Relaxed structures: P-4m2 Ga2AsP(100) [zincblende (110)] on Fm-3m K2PtCl6(110)

3 cells of Ga2AsP(100) on 1 of K2PtCl6(110), with [011] along [1-10]; the film is strained by +0.8% and +0.3% in the plane and −0.1% along its normal. The learned potential PET-MAD placed the film on the substrate, for up to three pairs of terminations. DFT then relaxed up to 6 Å on each side of the interface, with the rest of the substrate held and the rest of the film rigid, and the same atoms of each slab alone.

The interface (18 As, 36 Cl, 36 Ga, 12 K, 18 P and 6 Pt atoms), relaxed in r2SCAN+rVV10:
126
Lattice="6.8319 0 0 0 9.6618 0 0 0 57.6" pbc="T T F"
Cl 1.736 4.824 6.732
Cl 5.087 4.83 6.722
Pt 3.416 4.833 8.336
Cl 3.412 7.169 8.345
Cl 3.419 2.498 8.355
K 6.831 2.625 8.502
K 0 7.041 8.504
Cl 1.792 4.832 10.024
Cl 5.046 4.836 10.017
Cl 1.632 0.001 10.056
Cl 5.198 9.658 10.061
Pt 0 0.001 11.728
Cl 6.831 2.329 11.753
K 3.414 2.425 11.756
K 3.415 7.236 11.756
Cl 0.002 7.335 11.755
Cl 1.645 0 13.381
Cl 5.187 0 13.381
Cl 1.771 4.831 13.506
Cl 5.061 4.831 13.506
K 0 2.415 15.152
Cl 3.416 2.504 15.152
Pt 3.416 4.831 15.152
K 0 7.246 15.152
Cl 3.416 7.158 15.152
Cl 1.771 4.831 16.797
Cl 5.061 4.831 16.797
Cl 1.645 0 16.922
Cl 5.187 0 16.922
Pt 0 0 18.568
Cl 0 2.327 18.568
K 3.416 2.415 18.568
K 3.416 7.246 18.568
Cl 0 7.335 18.568
Cl 1.645 0 20.213
Cl 5.187 0 20.213
Cl 1.771 4.831 20.338
Cl 5.061 4.831 20.338
K 0.069 2.357 21.825
Cl 3.448 2.467 21.887
Pt 3.422 4.815 21.978
Cl 3.398 7.125 21.981
K 0.02 7.302 21.981
Cl 1.758 4.763 23.634
Cl 5.042 4.864 23.659
Cl 1.743 9.272 23.76
Cl 5.144 9.052 24.277
K 3.388 1.966 24.848
Cl 6.561 2.197 24.9
K 3.081 7.102 25.366
Pt 6.697 0.084 25.797
Cl 6.456 7.565 26.804
Cl 1.506 1.115 27.191
Cl 5.098 0.897 27.733
P 6.693 4.647 28.934
P 2.248 7.802 29.049
Ga 0.048 7.013 29.167
Ga 2.014 0.419 29.34
P 4.094 1.623 29.463
Ga 4.622 3.928 29.595
Ga 0.763 3.981 31.03
As 5.464 7.94 31
As 0.798 1.531 31.113
Ga 3.121 7.247 31.118
Ga 5.365 0.696 31.233
As 3.075 4.809 31.169
P 6.561 4.75 33.048
Ga 6.595 7.15 33.027
Ga 2.011 0.694 33.068
P 4.243 1.53 33.115
Ga 4.327 3.913 33.087
P 2.009 7.981 33.076
Ga 5.374 0.745 35.019
As 0.851 1.531 35.021
Ga 0.819 3.966 35.019
As 3.128 4.752 35.021
Ga 3.096 7.187 35.019
As 5.406 7.972 35.021
Ga 2.041 0.712 36.974
P 4.275 1.543 36.973
Ga 4.318 3.933 36.974
P 6.552 4.763 36.973
Ga 6.595 7.153 36.974
P 1.998 7.984 36.973
Ga 5.374 0.745 38.927
As 0.851 1.531 38.928
Ga 0.819 3.966 38.927
As 3.128 4.752 38.928
Ga 3.096 7.187 38.927
As 5.406 7.972 38.928
Ga 2.041 0.712 40.882
P 4.275 1.543 40.88
Ga 4.318 3.933 40.882
P 6.552 4.763 40.88
Ga 6.595 7.153 40.882
P 1.998 7.984 40.88
Ga 5.374 0.745 42.834
As 0.851 1.531 42.836
Ga 0.819 3.966 42.834
As 3.128 4.752 42.836
Ga 3.096 7.187 42.834
As 5.406 7.972 42.836
Ga 2.041 0.712 44.789
P 4.275 1.543 44.788
Ga 4.318 3.933 44.789
P 6.552 4.763 44.788
Ga 6.595 7.153 44.789
P 1.998 7.984 44.788
Ga 5.4 0.748 46.714
Ga 0.845 3.968 46.714
Ga 3.123 7.189 46.714
As 0.887 1.523 46.769
As 3.164 4.743 46.769
As 5.441 7.964 46.769
P 4.273 1.541 48.662
P 6.551 4.762 48.662
P 1.996 7.982 48.662
Ga 2.038 0.708 48.799
Ga 4.315 3.929 48.799
Ga 6.592 7.15 48.799
Ga 5.722 0.513 50.186
Ga 1.167 3.734 50.186
Ga 3.444 6.955 50.186
As 0.99 1.443 50.913
As 3.267 4.664 50.913
As 5.544 7.884 50.913

The strained slab of P-4m2 Ga2AsP(100) [zincblende (110)] alone (18 As, 36 Ga and 18 P atoms), relaxed in r2SCAN+rVV10:
72
Lattice="6.8319 0 0 0 9.6618 0 0 0 35.84" pbc="T T F"
P 4.44 1.429 6.975
P 6.717 4.65 6.975
P 2.163 7.871 6.975
Ga 2.378 0.472 7.513
Ga 4.655 3.692 7.513
Ga 0.101 6.913 7.513
Ga 5.399 0.75 9.031
Ga 0.845 3.971 9.032
Ga 3.122 7.191 9.032
As 0.878 1.533 9.066
As 3.155 4.754 9.066
As 5.433 7.974 9.066
Ga 2.079 0.684 11.031
P 4.32 1.517 11.02
Ga 4.357 3.904 11.031
P 6.597 4.737 11.02
Ga 6.634 7.125 11.031
P 2.042 7.958 11.02
Ga 5.412 0.737 12.975
As 0.89 1.523 12.977
Ga 0.857 3.958 12.975
As 3.167 4.743 12.977
Ga 3.135 7.178 12.975
As 5.444 7.964 12.977
Ga 2.079 0.704 14.93
P 4.313 1.534 14.929
Ga 4.356 3.924 14.93
P 6.59 4.755 14.929
Ga 6.634 7.145 14.93
P 2.036 7.975 14.929
Ga 5.412 0.737 16.883
As 0.89 1.523 16.884
Ga 0.857 3.958 16.883
As 3.167 4.743 16.884
Ga 3.135 7.178 16.883
As 5.444 7.964 16.884
Ga 2.079 0.704 18.838
P 4.313 1.534 18.836
Ga 4.356 3.924 18.838
P 6.59 4.755 18.836
Ga 6.634 7.145 18.838
P 2.036 7.975 18.836
Ga 5.412 0.737 20.79
As 0.89 1.523 20.792
Ga 0.857 3.958 20.79
As 3.167 4.743 20.792
Ga 3.135 7.178 20.79
As 5.444 7.964 20.792
Ga 2.079 0.704 22.745
P 4.313 1.534 22.744
Ga 4.356 3.924 22.745
P 6.59 4.755 22.744
Ga 6.634 7.145 22.745
P 2.036 7.975 22.744
Ga 5.438 0.739 24.67
As 0.925 1.514 24.724
Ga 0.884 3.96 24.67
As 3.202 4.735 24.724
Ga 3.161 7.18 24.67
As 5.48 7.955 24.724
P 4.312 1.533 26.618
P 6.589 4.753 26.618
P 2.034 7.974 26.618
Ga 2.076 0.7 26.755
Ga 4.353 3.921 26.755
Ga 6.631 7.141 26.755
Ga 5.76 0.505 28.142
Ga 1.205 3.726 28.142
Ga 3.483 6.946 28.142
As 1.028 1.435 28.869
As 3.305 4.655 28.869
As 5.583 7.876 28.869

The interface (18 As, 36 Cl, 36 Ga, 12 K, 18 P and 6 Pt atoms), relaxed in r2SCAN+rVV10:
126
Lattice="6.8319 0 0 0 9.6618 0 0 0 57.6" pbc="T T F"
Cl 1.736 4.824 6.746
Cl 5.087 4.83 6.736
Pt 3.416 4.833 8.35
Cl 3.419 2.498 8.369
Cl 3.412 7.169 8.359
K 6.831 2.625 8.516
K 0 7.041 8.518
Cl 1.792 4.832 10.038
Cl 5.046 4.836 10.031
Cl 1.632 0.001 10.07
Cl 5.198 9.658 10.075
Pt 0 0.001 11.742
Cl 6.831 2.329 11.767
K 3.414 2.425 11.77
K 3.415 7.236 11.77
Cl 0.002 7.335 11.769
Cl 1.645 0 13.395
Cl 5.187 0 13.395
Cl 1.771 4.831 13.52
Cl 5.061 4.831 13.52
K 0 2.415 15.166
Cl 3.416 2.504 15.166
Pt 3.416 4.831 15.166
K 0 7.246 15.166
Cl 3.416 7.158 15.166
Cl 1.771 4.831 16.811
Cl 5.061 4.831 16.811
Cl 1.645 0 16.936
Cl 5.187 0 16.936
Pt 0 0 18.582
Cl 0 2.327 18.582
K 3.416 2.415 18.582
K 3.416 7.246 18.582
Cl 0 7.335 18.582
Cl 1.645 0 20.227
Cl 5.187 0 20.227
Cl 1.771 4.831 20.352
Cl 5.061 4.831 20.352
K 0.053 2.331 21.991
Cl 3.447 2.513 21.969
Pt 3.423 4.844 21.994
Cl 3.403 7.163 21.955
K 0.052 7.282 22.021
Cl 1.788 4.841 23.667
Cl 5.058 4.893 23.658
Cl 1.771 9.616 23.682
Cl 5.231 9.478 23.816
K 3.451 2.198 25.044
K 3.338 7.377 25.186
Cl 6.717 2.336 25.251
Pt 6.816 0.017 25.478
Cl 0.055 7.349 25.694
Cl 1.605 0.355 27.157
Cl 5.197 0.119 27.257
As 6.313 3.639 28.962
As 1.79 6.8 28.986
As 3.898 0.514 29.383
Ga 1.696 9.158 29.463
Ga 6.496 5.932 29.692
Ga 4.226 2.843 29.812
Ga 0.509 2.897 31.101
Ga 2.791 6.169 31.133
P 0.491 0.508 31.227
P 2.732 3.787 31.296
P 5.062 6.939 31.251
Ga 5.132 9.31 31.261
As 6.216 3.712 33.146
As 3.92 0.511 33.191
Ga 3.89 2.955 33.216
Ga 6.175 6.157 33.209
As 1.657 6.958 33.161
Ga 1.604 9.396 33.188
P 0.503 0.515 35.138
Ga 0.546 2.906 35.139
P 2.78 3.736 35.138
Ga 2.823 6.126 35.139
P 5.058 6.957 35.138
Ga 5.101 9.347 35.139
As 3.911 0.504 37.093
Ga 3.879 2.939 37.092
As 6.188 3.724 37.093
Ga 6.156 6.159 37.092
As 1.634 6.945 37.093
Ga 1.602 9.38 37.092
P 0.503 0.515 39.045
Ga 0.546 2.906 39.047
P 2.78 3.736 39.045
Ga 2.823 6.126 39.047
P 5.058 6.957 39.045
Ga 5.101 9.347 39.047
As 3.911 0.504 41.001
Ga 3.879 2.939 40.999
As 6.188 3.724 41.001
Ga 6.156 6.159 40.999
As 1.634 6.945 41.001
Ga 1.602 9.38 40.999
P 0.503 0.515 42.953
Ga 0.546 2.906 42.954
P 2.78 3.736 42.953
Ga 2.823 6.126 42.954
P 5.058 6.957 42.953
Ga 5.101 9.347 42.954
As 3.911 0.504 44.908
Ga 3.879 2.939 44.907
As 6.188 3.724 44.908
Ga 6.156 6.159 44.907
As 1.634 6.945 44.908
Ga 1.602 9.38 44.907
Ga 0.548 2.886 46.85
Ga 2.825 6.106 46.85
Ga 5.102 9.327 46.85
P 0.511 0.495 46.86
P 2.789 3.716 46.86
P 5.066 6.936 46.86
As 3.906 0.509 48.818
As 6.184 3.73 48.818
As 1.629 6.95 48.818
Ga 3.877 2.947 48.854
Ga 6.154 6.167 48.854
Ga 1.6 9.388 48.854
Ga 0.844 2.67 50.376
Ga 3.121 5.891 50.376
Ga 5.398 9.111 50.376
P 0.63 0.407 50.912
P 2.907 3.627 50.912
P 5.185 6.848 50.912

The strained slab of P-4m2 Ga2AsP(100) [zincblende (110)] alone (18 As, 36 Ga and 18 P atoms), relaxed in r2SCAN+rVV10:
72
Lattice="6.8319 0 0 0 9.6618 0 0 0 35.84" pbc="T T F"
As 4.169 0.391 6.972
As 6.445 3.611 6.971
As 1.891 6.832 6.972
Ga 4.343 2.683 7.696
Ga 6.621 5.904 7.696
Ga 2.067 9.124 7.696
Ga 0.657 2.879 9.086
Ga 2.934 6.1 9.087
Ga 5.212 9.319 9.086
P 0.618 0.49 9.218
P 2.895 3.712 9.218
P 5.172 6.931 9.218
As 4.058 0.475 11.115
As 6.335 3.696 11.115
As 1.78 6.917 11.116
Ga 4.016 2.921 11.169
Ga 6.293 6.142 11.169
Ga 1.738 9.363 11.169
P 0.616 0.494 13.095
Ga 0.658 2.885 13.096
P 2.893 3.715 13.095
Ga 2.936 6.105 13.096
P 5.17 6.936 13.095
Ga 5.213 9.326 13.096
Ga 3.992 2.918 15.049
Ga 6.269 6.139 15.049
Ga 1.714 9.359 15.049
As 4.024 0.483 15.05
As 6.301 3.704 15.05
As 1.746 6.924 15.05
P 0.616 0.494 17.002
Ga 0.658 2.885 17.004
P 2.893 3.715 17.002
Ga 2.936 6.105 17.004
P 5.17 6.936 17.002
Ga 5.213 9.326 17.004
As 4.024 0.483 18.958
Ga 3.992 2.918 18.956
As 6.301 3.704 18.958
Ga 6.269 6.139 18.956
As 1.746 6.924 18.958
Ga 1.714 9.359 18.956
P 0.616 0.494 20.91
Ga 0.658 2.885 20.911
P 2.893 3.715 20.91
Ga 2.936 6.105 20.911
P 5.17 6.936 20.91
Ga 5.213 9.326 20.911
As 4.024 0.483 22.865
Ga 3.992 2.918 22.864
As 6.301 3.704 22.865
Ga 6.269 6.139 22.864
As 1.746 6.924 22.865
Ga 1.714 9.359 22.864
P 0.624 0.474 24.817
Ga 0.66 2.865 24.807
P 2.901 3.695 24.817
Ga 2.938 6.086 24.807
P 5.179 6.915 24.817
Ga 5.215 9.306 24.807
As 4.019 0.488 26.775
Ga 3.99 2.926 26.811
As 6.296 3.709 26.775
Ga 6.267 6.146 26.811
As 1.742 6.93 26.775
Ga 1.712 9.367 26.811
Ga 0.956 2.649 28.333
Ga 3.233 5.87 28.333
Ga 5.511 9.09 28.333
P 0.743 0.386 28.869
P 3.02 3.606 28.869
P 5.297 6.827 28.869
